Relaxed surfaces of Ti2C (P-3m1)

Miller indices refer to the conventional cell with roughly a = 3.1 Å, c = 4.8 Å. A slab's termination, or an adsorbate's site, needn't be the most stable one. Unless it was free, the lattice is the bulk crystal's, which may come from another functional.

A (0001) slab (3 C and 6 Ti atoms), relaxed in r2SCAN:
9
Lattice="3.0591 0 0 -1.5296 2.6493 0 0 0 26.8486" pbc="T T F"
Ti 1.53 0.883 7.402
C 0 0 8.494
Ti 0 1.766 9.693
Ti 1.53 0.883 12.26
C 0 0 13.424
Ti 0 1.766 14.589
Ti 1.53 0.883 17.155
C 0 0 18.354
Ti 0 1.766 19.447

A (01-13) slab (10 C and 20 Ti atoms), relaxed in r2SCAN:
30
Lattice="3.0591 0 0 -1.5296 9.3448 0 0 0 28.2838" pbc="T T F"
Ti 1.53 1.263 7.435
C 1.53 9.27 7.834
Ti 0 8.024 8.493
Ti 0 3.612 8.777
C 1.53 2.27 9.225
Ti 0 0.855 9.823
Ti 1.53 5.893 10.195
C 0 4.512 10.651
Ti 1.53 3.137 11.18
Ti 0 8.116 11.501
C 1.53 6.757 12.075
Ti 0 5.381 12.599
Ti 0 1.034 12.918
C 0 9.019 13.443
Ti 1.53 7.66 13.967
Ti 1.53 3.274 14.317
C 0 1.915 14.841
Ti 1.53 0.556 15.365
Ti 0 5.553 15.685
C 1.53 4.177 16.208
Ti 0 2.818 16.782
Ti 1.53 7.797 17.104
C 0 6.422 17.633
Ti 1.53 5.042 18.089
Ti 1.53 0.734 18.461
C 1.53 8.664 19.058
Ti 0 7.322 19.507
Ti 0 2.911 19.791
C 1.53 1.664 20.45
Ti 0 0.326 20.849

A (01-12) slab (9 C and 18 Ti atoms), relaxed in r2SCAN:
27
Lattice="3.0591 0 0 0 7.2271 0 0 0 29.6124" pbc="T T F"
Ti 1.53 1.417 7.454
C 0 7.224 7.545
Ti 1.53 5.871 7.948
Ti 0 3.371 9.201
C 1.53 1.943 9.421
Ti 0 0.464 9.687
Ti 1.53 5.323 10.913
C 0 3.878 11.216
Ti 1.53 2.434 11.48
Ti 0 0.039 12.753
C 1.53 5.831 13
Ti 0 4.401 13.247
Ti 1.53 1.978 14.555
C 0 0.542 14.806
Ti 1.53 6.333 15.057
Ti 0 3.91 16.365
C 1.53 2.48 16.612
Ti 0 1.046 16.859
Ti 1.53 5.877 18.132
C 0 4.433 18.396
Ti 1.53 2.988 18.699
Ti 0 0.62 19.925
C 1.53 6.368 20.191
Ti 0 4.941 20.411
Ti 1.53 2.44 21.665
C 0 1.087 22.067
Ti 1.53 6.894 22.159

A (01-11) slab (7 C and 14 Ti atoms), relaxed in r2SCAN:
21
Lattice="3.0591 0 0 -1.5296 5.5835 0 0 0 29.1469" pbc="T T F"
Ti 0 4.152 7.502
C 1.53 5.508 7.541
Ti 1.53 1.357 7.866
Ti 1.53 5.333 9.718
C 1.53 1.219 9.932
Ti 0 2.652 10.086
Ti 1.53 1.076 12.021
C 0 2.513 12.233
Ti 1.53 3.951 12.47
Ti 0 2.334 14.347
C 1.53 3.771 14.573
Ti 0 5.208 14.8
Ti 1.53 3.591 16.677
C 0 5.029 16.914
Ti 0 0.883 17.126
Ti 0 4.891 19.061
C 0 0.74 19.215
Ti 1.53 2.209 19.429
Ti 0 0.602 21.281
C 1.53 2.034 21.606
Ti 0 3.39 21.645
